Relaxed point defects in CaTi5O11 (Pnma)

Each is one defect in a periodic cell, named by the atoms that it adds and removes. Nearby atoms may have rearranged, and its site needn't be the most stable one. Unless it was free, the lattice is the bulk crystal's, which may come from another functional.

One interstitial Ca atom (Ca13O132Ti60, charge +2), relaxed in r2SCAN:
205
Lattice="0 0 11.3016 12.0466 0 0 0 17.7914 0" pbc="T T T"
O 5.057 0.809 0
O 1.279 1.357 0.002
Ti 3.271 1.363 -0.001
Ca 1.433 4.47 0.022
O 11.118 4.466 0.001
O 1.271 7.528 0.002
Ti 3.259 7.57 0.001
O 5.053 8.132 0.002
O 3.074 9.886 0.001
Ti 5.21 10.272 0.001
O 8.595 12.035 0
O 5.45 12.062 0.004
O 0.933 13.481 0.008
O 5.466 14.626 0.007
O 8.494 14.712 0.007
Ti 5.21 16.418 -0.001
O 3.122 16.815 0
Ti 7.14 13.346 0.08
O 0.93 9.701 1.81
O 2.408 11.958 1.797
O 11.541 12 1.762
O 11.093 0.776 1.854
O 2.899 0.957 1.883
Ti 9.287 1.336 1.883
Ti 0.808 1.38 1.881
O 7.302 1.373 1.879
O 9.523 3.111 1.882
O 0.541 3.167 1.881
O 5.092 4.446 1.877
Ca 7.456 4.429 1.856
O 0.548 5.732 1.896
O 9.497 5.77 1.887
Ti 0.797 7.52 1.891
O 7.288 7.549 1.879
Ti 9.267 7.542 1.882
O 2.894 7.964 1.892
O 11.073 8.101 1.941
O 9.125 9.869 1.89
Ti 11.149 10.206 1.948
O 4.735 10.281 1.895
Ca 4.579 13.303 1.901
O 6.939 13.306 1.881
Ti 1.122 13.517 1.921
O 11.498 14.616 1.947
Ti 2.773 16.513 1.888
O 4.751 16.468 1.886
Ti 11.233 16.456 1.891
O 9.155 16.839 1.877
O 0.958 16.983 1.882
Ti 10.921 4.446 1.968
Ti 2.794 10.166 1.963
O 2.585 14.696 1.95
Ti 4.906 4.434 3.675
O 6.569 5.726 3.749
O 5.486 14.632 3.74
O 5.069 0.795 3.783
O 8.927 0.964 3.764
Ti 3.27 1.337 3.772
O 1.275 1.369 3.766
Ti 6.832 1.373 3.767
O 3.493 3.113 3.762
O 6.562 3.167 3.764
Ca 1.431 4.424 3.792
O 11.117 4.452 3.767
O 3.471 5.76 3.752
Ti 3.267 7.527 3.782
Ti 6.811 7.515 3.765
O 1.271 7.559 3.766
O 8.901 7.937 3.765
O 5.046 8.102 3.757
O 6.957 9.694 3.78
O 3.106 9.876 3.794
Ti 8.729 10.235 3.782
Ti 5.212 10.281 3.795
O 10.747 10.306 3.78
O 8.527 12.01 3.785
O 5.448 12.069 3.796
O 0.917 13.309 3.764
Ca 10.588 13.281 3.754
Ti 7.135 13.377 3.846
O 8.568 14.672 3.753
Ti 5.223 16.431 3.765
Ti 8.78 16.459 3.766
O 10.777 16.453 3.761
O 3.129 16.85 3.772
O 6.988 16.998 3.762
O 11.085 0.794 5.65
Ti 9.293 1.348 5.648
O 7.303 1.362 5.646
O 5.091 4.465 5.645
Ca 7.458 4.457 5.624
O 7.284 7.528 5.646
Ti 9.28 7.56 5.648
O 11.08 8.118 5.647
O 9.131 9.858 5.648
Ti 11.232 10.27 5.648
O 2.537 12.039 5.649
O 11.489 12.064 5.643
Ti 1.119 13.372 5.614
O 6.941 13.373 5.65
O 11.505 14.621 5.642
O 2.495 14.699 5.643
Ti 11.237 16.425 5.647
O 9.151 16.816 5.648
O 2.895 0.96 5.652
Ti 0.8 1.375 5.652
O 9.508 3.125 5.655
O 0.542 3.168 5.657
Ti 10.92 4.451 5.736
O 0.546 5.734 5.656
O 9.514 5.785 5.653
Ti 0.795 7.52 5.651
O 2.892 7.913 5.651
O 0.951 9.707 5.654
O 4.734 10.238 5.653
Ti 2.73 10.261 5.652
Ca 4.581 13.417 5.669
O 4.747 16.395 5.652
Ti 2.752 16.491 5.651
O 0.953 17 5.651
Ti 4.905 4.434 7.443
O 5.068 0.793 7.525
O 8.927 0.962 7.532
Ti 3.269 1.336 7.533
O 1.275 1.368 7.539
Ti 6.832 1.372 7.527
O 3.494 3.112 7.525
O 6.56 3.166 7.518
O 11.117 4.453 7.537
O 6.569 5.725 7.534
O 3.471 5.759 7.538
Ti 3.267 7.526 7.519
Ti 6.811 7.514 7.529
O 1.272 7.557 7.538
O 8.9 7.936 7.529
O 5.047 8.102 7.542
O 6.959 9.695 7.515
O 3.108 9.875 7.509
Ti 8.73 10.237 7.513
Ti 5.214 10.281 7.509
O 10.749 10.309 7.515
O 8.529 12.012 7.517
O 5.448 12.07 7.517
O 0.919 13.313 7.522
Ca 10.585 13.296 7.512
Ti 5.221 16.431 7.536
O 10.777 16.445 7.533
Ti 8.779 16.46 7.529
O 3.128 16.845 7.531
O 6.987 16.997 7.529
Ca 1.431 4.422 7.555
Ti 7.133 13.373 7.616
O 5.485 14.631 7.566
O 8.564 14.673 7.558
O 11.074 8.102 9.349
Ti 2.799 10.162 9.339
Ti 11.153 10.203 9.347
Ti 1.11 13.49 9.32
O 11.499 14.611 9.349
O 2.574 14.687 9.349
O 11.093 0.775 9.441
O 2.898 0.958 9.421
Ti 9.287 1.335 9.413
Ti 0.808 1.378 9.423
O 7.302 1.374 9.413
O 9.524 3.11 9.424
O 0.54 3.165 9.432
O 5.091 4.448 9.413
Ca 7.456 4.426 9.392
O 0.547 5.731 9.418
O 9.497 5.77 9.419
Ti 0.798 7.518 9.411
O 7.288 7.549 9.414
Ti 9.267 7.542 9.413
O 2.895 7.961 9.411
O 9.126 9.869 9.403
O 4.739 10.275 9.411
Ca 4.576 13.311 9.439
O 6.939 13.311 9.42
Ti 2.77 16.497 9.413
O 4.748 16.458 9.417
Ti 11.234 16.453 9.405
O 9.155 16.837 9.418
O 0.957 16.981 9.42
Ti 10.922 4.445 9.503
O 0.933 9.698 9.493
O 2.412 11.952 9.503
O 11.559 12.001 9.531
Ti 4.904 4.458 11.21
O 8.921 0.954 11.298
Ti 6.822 1.379 11.298
O 3.474 3.138 11.295
O 6.571 3.174 11.291
O 6.557 5.741 11.294
O 3.496 5.799 11.296
Ti 6.818 7.529 11.298
O 8.917 7.93 11.297
O 6.98 9.722 11.3
O 10.791 10.166 11.295
Ti 8.777 10.254 11.298
Ca 0.975 11.234 11.3
Ca 10.577 13.552 11.294
O 10.772 16.32 11.298
Ti 8.758 16.494 11.299
O 6.968 17.008 11.294

One interstitial Ca atom (Ca13O132Ti60, charge +1, atomic moments summing to 0.9 μB), loosely relaxed in r2SCAN:
205
Lattice="0 0 11.3016 12.0466 0 0 0 17.7914 0" pbc="T T T"
O 5.057 0.815 0
O 1.277 1.358 0.002
Ti 3.269 1.362 -0.001
Ca 1.432 4.474 0.022
O 11.117 4.465 0.001
O 1.268 7.528 0.001
Ti 3.258 7.576 0.001
O 5.054 8.124 0.001
O 3.08 9.883 0.001
Ti 5.209 10.272 0.001
O 8.595 12.036 0.002
O 5.452 12.066 0.003
O 0.934 13.472 0.006
O 5.465 14.628 0.007
O 8.495 14.714 0.007
Ti 5.209 16.42 -0.001
O 3.125 16.819 0
Ti 7.139 13.345 0.075
O 0.924 9.698 1.812
O 2.415 11.957 1.799
O 11.531 12.002 1.758
O 11.092 0.786 1.854
O 2.898 0.965 1.883
Ti 9.288 1.337 1.883
Ti 0.807 1.379 1.881
O 7.299 1.374 1.878
O 9.521 3.114 1.882
O 0.542 3.169 1.881
O 5.091 4.448 1.877
Ca 7.454 4.431 1.857
O 0.546 5.733 1.896
O 9.494 5.769 1.887
Ti 0.796 7.526 1.891
O 7.286 7.547 1.879
Ti 9.267 7.543 1.882
O 2.891 7.953 1.892
O 11.069 8.094 1.937
O 9.122 9.864 1.89
Ti 11.147 10.209 1.946
O 4.751 10.262 1.89
Ca 4.572 13.296 1.9
O 6.941 13.309 1.881
Ti 1.123 13.508 1.929
O 11.492 14.618 1.95
O 2.591 14.698 1.949
Ti 2.772 16.508 1.888
O 4.755 16.479 1.885
Ti 11.233 16.451 1.892
O 9.151 16.842 1.877
O 0.959 16.987 1.883
Ti 10.922 4.448 1.967
Ti 2.798 10.164 1.962
Ti 4.903 4.438 3.678
O 6.569 5.725 3.749
O 5.484 14.632 3.74
O 5.069 0.8 3.782
O 8.925 0.969 3.764
Ti 3.269 1.337 3.771
O 1.273 1.37 3.766
Ti 6.832 1.373 3.767
O 3.492 3.115 3.762
O 6.563 3.168 3.763
Ca 1.43 4.428 3.791
O 11.116 4.453 3.768
O 3.47 5.761 3.753
Ti 3.266 7.532 3.782
Ti 6.811 7.516 3.766
O 1.268 7.559 3.767
O 8.899 7.932 3.765
O 5.048 8.092 3.755
O 6.957 9.691 3.776
O 3.123 9.874 3.795
Ti 8.727 10.234 3.783
Ti 5.206 10.283 3.793
O 10.748 10.291 3.78
O 8.53 12.011 3.784
O 5.448 12.073 3.794
O 0.926 13.285 3.763
Ca 10.599 13.283 3.757
Ti 7.134 13.372 3.843
O 8.568 14.672 3.754
Ti 5.221 16.431 3.765
Ti 8.781 16.458 3.766
O 10.773 16.471 3.762
O 3.131 16.853 3.772
O 6.987 17 3.76
O 11.084 0.805 5.649
Ti 9.293 1.349 5.648
O 7.3 1.363 5.646
O 5.091 4.464 5.645
Ca 7.457 4.458 5.625
O 7.282 7.527 5.646
Ti 9.28 7.562 5.648
O 11.076 8.11 5.646
O 9.126 9.854 5.647
Ti 11.234 10.273 5.648
O 2.549 12.039 5.649
O 11.474 12.067 5.645
Ti 1.117 13.364 5.623
O 6.942 13.371 5.65
O 11.502 14.624 5.641
O 2.503 14.702 5.645
Ti 11.235 16.424 5.647
O 9.146 16.82 5.647
O 2.895 0.967 5.652
Ti 0.8 1.375 5.652
O 9.506 3.128 5.655
O 0.544 3.17 5.657
Ti 10.92 4.454 5.734
O 0.544 5.736 5.656
O 9.511 5.783 5.653
Ti 0.794 7.527 5.651
O 2.89 7.904 5.651
O 0.945 9.703 5.652
O 4.76 10.217 5.652
Ti 2.739 10.26 5.652
Ca 4.573 13.407 5.668
O 4.751 16.407 5.651
Ti 2.75 16.487 5.651
O 0.953 17.006 5.65
Ti 4.904 4.437 7.446
O 5.068 0.799 7.525
O 8.925 0.967 7.531
Ti 3.269 1.335 7.533
O 1.273 1.369 7.539
Ti 6.832 1.372 7.528
O 3.494 3.113 7.526
O 6.562 3.167 7.519
O 11.116 4.454 7.537
O 6.569 5.724 7.534
O 3.47 5.76 7.537
Ti 3.267 7.531 7.52
Ti 6.812 7.516 7.529
O 1.269 7.558 7.537
O 8.899 7.932 7.529
O 5.049 8.092 7.543
O 6.958 9.692 7.517
O 3.125 9.873 7.508
Ti 8.729 10.236 7.512
Ti 5.208 10.283 7.51
O 10.75 10.293 7.514
O 8.532 12.013 7.519
O 5.449 12.074 7.519
O 0.928 13.29 7.527
Ca 10.596 13.297 7.513
Ti 5.22 16.431 7.535
Ti 8.78 16.459 7.529
O 10.773 16.463 7.531
O 3.13 16.849 7.531
O 6.986 17 7.529
Ca 1.43 4.426 7.555
Ti 7.133 13.368 7.612
O 5.483 14.632 7.566
O 8.564 14.674 7.556
Ti 2.801 10.161 9.342
Ti 11.151 10.207 9.349
Ti 1.112 13.484 9.33
O 11.493 14.614 9.344
O 11.092 0.784 9.44
O 2.897 0.965 9.42
Ti 9.288 1.335 9.413
Ti 0.807 1.377 9.422
O 7.3 1.374 9.413
O 9.522 3.113 9.425
O 0.541 3.167 9.432
O 5.09 4.45 9.414
Ca 7.454 4.428 9.393
O 0.546 5.732 9.418
O 9.495 5.768 9.42
Ti 0.796 7.525 9.41
O 7.286 7.546 9.414
Ti 9.267 7.542 9.413
O 2.892 7.951 9.41
O 11.07 8.095 9.352
O 9.123 9.866 9.404
O 4.754 10.256 9.414
Ca 4.57 13.305 9.437
O 6.941 13.314 9.42
O 2.581 14.689 9.353
Ti 11.233 16.448 9.403
Ti 2.769 16.494 9.413
O 4.753 16.47 9.417
O 9.151 16.84 9.417
O 0.959 16.986 9.417
Ti 10.922 4.446 9.501
O 0.926 9.693 9.49
O 2.42 11.954 9.499
O 11.545 12.003 9.533
Ti 4.901 4.461 11.214
O 8.919 0.958 11.298
Ti 6.822 1.379 11.298
O 3.473 3.139 11.295
O 6.57 3.175 11.291
O 6.558 5.739 11.294
O 3.494 5.8 11.296
Ti 6.819 7.531 11.299
O 8.916 7.925 11.297
O 6.981 9.717 11.299
O 10.791 10.156 11.296
Ti 8.778 10.255 11.298
Ca 0.981 11.232 11.297
Ca 10.585 13.554 11.293
O 10.77 16.335 11.297
Ti 8.761 16.494 11.298
O 6.968 17.011 11.294

One interstitial Ti atom (Ca12O132Ti61, charge +4), loosely relaxed in r2SCAN:
205
Lattice="0 0 11.3016 12.0466 0 0 0 17.7914 0" pbc="T T T"
Ca 1.418 4.413 0.029
O 6.97 9.638 0.022
O 3.124 9.832 -0.001
Ti 5.212 10.268 0.004
O 8.528 11.994 0.028
O 5.5 12.052 0.031
Ti 5.182 16.369 0.001
Ti 7.142 13.32 0.079
O 3.696 3.017 0.31
O 6.41 3.043 0.318
O 5.084 0.851 0.387
Ti 1.102 13.331 1.783
O 11.052 0.835 1.875
O 2.83 0.908 1.879
O 7.216 1.291 1.875
Ti 0.788 1.376 1.878
Ti 9.295 1.379 1.876
Ti 5.34 2.504 1.862
O 0.542 3.166 1.877
O 9.436 3.155 1.88
O 5.128 4.43 1.872
Ca 7.533 4.755 1.867
O 0.549 5.725 1.884
O 9.605 5.835 1.884
O 7.293 7.361 1.875
Ti 0.819 7.518 1.879
Ti 9.322 7.614 1.877
O 2.91 7.885 1.879
O 11.109 8.114 1.871
O 0.971 9.691 1.88
O 9.144 9.829 1.876
O 4.74 10.216 1.879
Ti 2.754 10.26 1.881
Ti 11.252 10.268 1.876
O 2.552 12.033 1.868
O 11.504 12.062 1.87
Ca 4.567 13.426 1.899
O 6.934 13.442 1.873
O 11.468 14.625 1.863
O 2.47 14.696 1.872
O 4.711 16.282 1.88
Ti 11.216 16.403 1.872
Ti 2.719 16.459 1.88
O 9.109 16.813 1.873
O 0.918 17.012 1.876
Ti 10.929 4.447 1.957
O 5.08 0.853 3.367
O 6.393 3.043 3.422
O 3.682 3.025 3.457
O 6.969 9.637 3.733
O 8.533 11.992 3.74
O 5.5 12.052 3.727
Ca 10.601 13.325 3.736
O 8.898 0.971 3.755
Ti 6.909 1.181 3.821
Ti 3.231 1.262 3.766
O 1.29 1.435 3.763
Ca 1.424 4.395 3.761
O 11.12 4.391 3.757
O 6.538 5.672 3.821
O 3.454 5.765 3.827
O 1.28 7.554 3.764
Ti 3.248 7.597 3.768
Ti 6.831 7.56 3.772
O 8.907 7.943 3.757
O 5.064 8.068 3.768
O 3.124 9.837 3.761
Ti 8.783 10.215 3.762
Ti 5.211 10.269 3.754
O 10.76 10.264 3.758
Ti 7.144 13.309 3.846
O 0.919 13.353 3.756
O 5.436 14.609 3.825
O 8.559 14.666 3.786
Ti 5.181 16.366 3.757
Ti 8.805 16.423 3.766
O 10.756 16.443 3.758
O 3.137 16.87 3.765
O 6.954 16.998 3.844
Ti 4.899 4.587 3.86
O 11.096 0.842 5.631
O 2.944 1.047 5.631
O 7.254 1.466 5.613
O 9.503 3.138 5.642
O 5.108 4.27 5.634
O 0.519 5.739 5.606
O 9.527 5.803 5.644
Ti 0.801 7.537 5.643
O 7.286 7.493 5.638
Ti 9.299 7.59 5.649
O 11.085 8.111 5.643
O 9.132 9.855 5.643
Ti 2.749 10.237 5.647
O 4.744 10.281 5.641
Ti 11.238 10.277 5.648
O 2.52 12.009 5.63
O 11.503 12.07 5.638
Ti 1.114 13.34 5.55
O 6.949 13.33 5.641
O 11.503 14.645 5.638
O 2.556 14.67 5.637
Ti 11.255 16.427 5.649
O 4.746 16.527 5.635
O 9.156 16.857 5.645
O 0.975 17.034 5.617
Ti 0.819 1.41 5.663
Ti 9.33 1.366 5.658
O 0.582 3.192 5.682
Ca 7.511 4.51 5.697
Ti 10.939 4.486 5.722
O 2.897 7.941 5.651
O 0.953 9.686 5.664
Ca 4.582 13.29 5.677
Ti 2.75 16.433 5.666
O 5.071 0.854 7.528
O 8.899 1.016 7.523
O 1.296 1.331 7.53
Ti 3.28 1.376 7.529
Ti 6.825 1.421 7.522
O 3.454 3.161 7.525
O 6.636 3.211 7.521
Ti 4.89 4.455 7.517
O 11.117 4.464 7.525
Ca 1.434 4.561 7.547
O 6.5 5.733 7.53
O 3.572 5.805 7.526
O 1.283 7.466 7.53
Ti 3.272 7.606 7.529
Ti 6.823 7.551 7.529
O 8.904 7.93 7.528
O 5.068 8.118 7.53
O 6.976 9.679 7.525
O 3.124 9.849 7.531
Ti 5.216 10.278 7.53
Ti 8.773 10.251 7.529
O 10.757 10.263 7.525
O 8.556 12.025 7.532
O 5.477 12.069 7.535
O 0.93 13.361 7.522
Ca 10.606 13.355 7.501
O 5.473 14.656 7.53
O 8.551 14.696 7.529
Ti 5.23 16.437 7.529
Ti 8.777 16.468 7.524
O 10.78 16.471 7.524
O 3.126 16.842 7.53
O 6.985 17.051 7.522
Ti 7.149 13.356 7.614
Ti 1.115 13.341 9.319
O 11.099 0.841 9.414
O 2.945 1.047 9.428
Ti 0.82 1.412 9.395
Ti 9.332 1.358 9.389
O 7.255 1.463 9.433
O 9.505 3.132 9.408
O 0.58 3.194 9.386
O 5.103 4.262 9.413
Ca 7.506 4.487 9.354
O 9.519 5.795 9.422
Ti 0.799 7.537 9.414
O 7.286 7.503 9.416
Ti 9.299 7.582 9.406
O 2.895 7.942 9.409
O 11.083 8.109 9.403
O 0.951 9.685 9.402
O 9.131 9.858 9.413
Ti 2.748 10.236 9.413
O 4.744 10.279 9.421
Ti 11.237 10.277 9.405
O 2.519 12.008 9.409
O 11.5 12.069 9.394
Ca 4.582 13.283 9.421
O 6.948 13.34 9.41
O 11.505 14.645 9.401
O 2.556 14.67 9.408
Ti 2.752 16.434 9.392
Ti 11.258 16.427 9.4
O 4.748 16.525 9.425
O 9.155 16.864 9.402
O 0.977 17.034 9.44
Ti 10.934 4.477 9.491
O 0.519 5.741 9.455
Ti 6.914 1.181 11.223
Ti 4.897 4.587 11.177
O 6.534 5.674 11.222
O 3.453 5.765 11.219
O 5.439 14.61 11.243
O 6.956 16.997 11.205
O 8.897 0.975 11.296
Ti 3.23 1.257 11.293
O 1.292 1.431 11.295
O 11.115 4.401 11.294
O 1.28 7.55 11.296
Ti 3.248 7.601 11.29
Ti 6.832 7.559 11.281
O 8.908 7.941 11.297
O 5.065 8.067 11.29
Ti 8.781 10.218 11.295
O 10.76 10.27 11.293
O 0.919 13.345 11.286
Ca 10.601 13.318 11.263
O 8.564 14.666 11.264
Ti 8.807 16.423 11.282
O 10.756 16.45 11.286
O 3.139 16.873 11.294

One interstitial Ti atom (Ca12O132Ti61, charge +3, atomic moments summing to 0.9 μB), loosely relaxed in r2SCAN:
205
Lattice="0 0 11.3016 12.0466 0 0 0 17.7914 0" pbc="T T T"
Ca 1.429 4.402 0.028
O 6.97 9.652 0.018
Ti 5.21 10.27 0.002
O 8.531 11.999 0.021
O 5.492 12.057 0.025
Ti 5.194 16.385 0.001
Ti 7.141 13.326 0.077
O 6.435 3.064 0.192
O 5.082 0.848 0.347
O 3.683 3.03 0.286
Ti 1.104 13.329 1.784
O 11.049 0.825 1.876
O 2.812 0.893 1.879
O 7.217 1.343 1.874
Ti 0.781 1.37 1.878
Ti 9.286 1.373 1.876
Ti 5.274 2.479 1.871
O 9.457 3.149 1.878
O 0.539 3.166 1.88
O 5.144 4.457 1.874
Ca 7.511 4.673 1.867
O 0.553 5.724 1.883
O 9.582 5.823 1.881
O 7.291 7.394 1.874
Ti 0.814 7.521 1.878
Ti 9.312 7.602 1.875
O 2.906 7.901 1.879
O 11.102 8.111 1.87
O 0.965 9.693 1.88
O 9.144 9.835 1.875
O 4.74 10.226 1.879
Ti 2.752 10.252 1.88
Ti 11.246 10.266 1.875
O 2.546 12.028 1.868
O 11.502 12.061 1.869
Ca 4.568 13.419 1.898
O 6.935 13.429 1.874
O 11.465 14.621 1.865
O 2.476 14.691 1.873
O 4.714 16.306 1.88
Ti 11.213 16.402 1.874
Ti 2.721 16.458 1.879
O 9.106 16.815 1.875
O 0.915 17.001 1.878
Ti 10.93 4.451 1.956
O 5.082 0.852 3.403
O 3.683 3.033 3.468
O 6.431 3.064 3.554
O 6.97 9.653 3.733
O 8.535 11.998 3.743
O 5.491 12.059 3.734
Ca 10.601 13.328 3.736
O 8.903 0.974 3.757
Ti 6.905 1.246 3.827
Ti 3.24 1.265 3.758
O 1.283 1.431 3.764
Ca 1.429 4.395 3.762
O 11.123 4.41 3.757
Ti 4.916 4.576 3.841
O 6.552 5.692 3.82
O 3.454 5.767 3.813
O 1.277 7.556 3.763
Ti 3.25 7.587 3.767
Ti 6.83 7.556 3.77
O 8.908 7.941 3.756
O 5.062 8.077 3.766
O 3.124 9.844 3.762
Ti 8.779 10.219 3.761
Ti 5.209 10.271 3.755
O 10.761 10.265 3.757
Ti 7.142 13.319 3.845
O 0.919 13.351 3.756
O 5.446 14.618 3.815
O 8.556 14.669 3.784
Ti 5.194 16.384 3.757
Ti 8.792 16.431 3.766
O 10.755 16.442 3.76
O 3.135 16.866 3.766
O 6.96 17.006 3.839
O 11.104 0.827 5.634
O 2.943 1.037 5.63
O 7.282 1.44 5.638
O 9.52 3.128 5.647
O 5.093 4.327 5.638
O 0.527 5.738 5.612
O 9.509 5.788 5.64
Ti 0.799 7.536 5.642
O 7.287 7.52 5.638
Ti 9.293 7.575 5.647
O 2.895 7.942 5.649
O 11.081 8.106 5.64
O 9.133 9.857 5.642
Ti 2.748 10.236 5.646
O 4.744 10.278 5.642
Ti 11.235 10.274 5.646
O 2.52 12.011 5.633
O 11.499 12.069 5.639
Ti 1.114 13.34 5.551
O 6.947 13.334 5.643
O 11.504 14.641 5.635
O 2.553 14.671 5.636
Ti 11.254 16.426 5.646
O 4.749 16.517 5.637
O 9.159 16.855 5.647
O 0.977 17.025 5.621
Ti 0.823 1.404 5.658
Ti 9.333 1.353 5.659
O 0.578 3.188 5.681
Ca 7.495 4.445 5.67
Ti 10.935 4.484 5.722
O 0.951 9.688 5.658
Ca 4.582 13.3 5.674
Ti 2.754 16.437 5.662
O 5.071 0.84 7.532
O 8.92 0.996 7.525
O 1.299 1.334 7.53
Ti 3.28 1.371 7.53
Ti 6.829 1.403 7.527
O 3.463 3.155 7.524
O 6.613 3.197 7.52
Ca 1.436 4.543 7.546
Ti 4.891 4.462 7.516
O 11.119 4.473 7.525
O 6.523 5.73 7.527
O 3.552 5.807 7.527
O 1.28 7.486 7.529
Ti 6.825 7.541 7.527
Ti 3.27 7.603 7.53
O 8.909 7.927 7.526
O 5.068 8.115 7.529
O 6.977 9.685 7.525
O 3.122 9.851 7.53
Ti 8.772 10.248 7.528
Ti 5.216 10.275 7.529
O 10.759 10.259 7.524
O 8.557 12.024 7.532
O 5.476 12.069 7.534
O 0.928 13.36 7.522
Ca 10.607 13.356 7.501
O 5.468 14.651 7.531
O 8.551 14.692 7.529
Ti 5.228 16.434 7.529
Ti 8.781 16.466 7.526
O 10.782 16.458 7.525
O 3.127 16.841 7.53
O 6.986 17.038 7.525
Ti 7.148 13.352 7.612
Ti 1.115 13.34 9.32
O 11.105 0.827 9.416
O 2.942 1.039 9.429
Ti 9.334 1.349 9.392
Ti 0.823 1.404 9.4
O 7.284 1.445 9.412
O 9.523 3.124 9.406
O 0.578 3.19 9.385
O 5.091 4.318 9.407
Ca 7.495 4.436 9.372
O 0.528 5.739 9.448
O 9.508 5.785 9.425
Ti 0.799 7.536 9.414
O 7.288 7.524 9.413
Ti 9.294 7.571 9.406
O 2.895 7.943 9.411
O 11.081 8.106 9.405
O 0.95 9.687 9.404
O 9.133 9.859 9.411
Ti 2.748 10.234 9.415
O 4.743 10.275 9.418
Ti 11.234 10.275 9.405
O 2.519 12.009 9.407
O 11.498 12.068 9.394
Ca 4.583 13.294 9.423
O 6.947 13.341 9.409
O 11.504 14.641 9.404
O 2.554 14.669 9.408
Ti 2.754 16.435 9.397
Ti 11.255 16.426 9.406
O 4.748 16.514 9.424
O 9.159 16.856 9.404
O 0.977 17.025 9.435
Ti 10.935 4.479 9.491
Ti 6.905 1.246 11.226
Ti 4.916 4.572 11.196
O 6.548 5.691 11.223
O 3.455 5.766 11.236
O 6.96 17.005 11.21
O 8.903 0.974 11.296
Ti 3.239 1.264 11.3
O 1.281 1.427 11.296
O 11.123 4.414 11.293
O 1.277 7.552 11.296
Ti 3.25 7.586 11.291
Ti 6.831 7.555 11.281
O 8.909 7.942 11.295
O 5.062 8.076 11.291
O 3.123 9.842 11.3
Ti 8.778 10.221 11.293
O 10.76 10.269 11.292
O 0.918 13.347 11.286
Ca 10.6 13.326 11.264
O 5.447 14.618 11.253
O 8.558 14.67 11.271
Ti 8.792 16.432 11.286
O 10.755 16.446 11.289
O 3.134 16.864 11.294
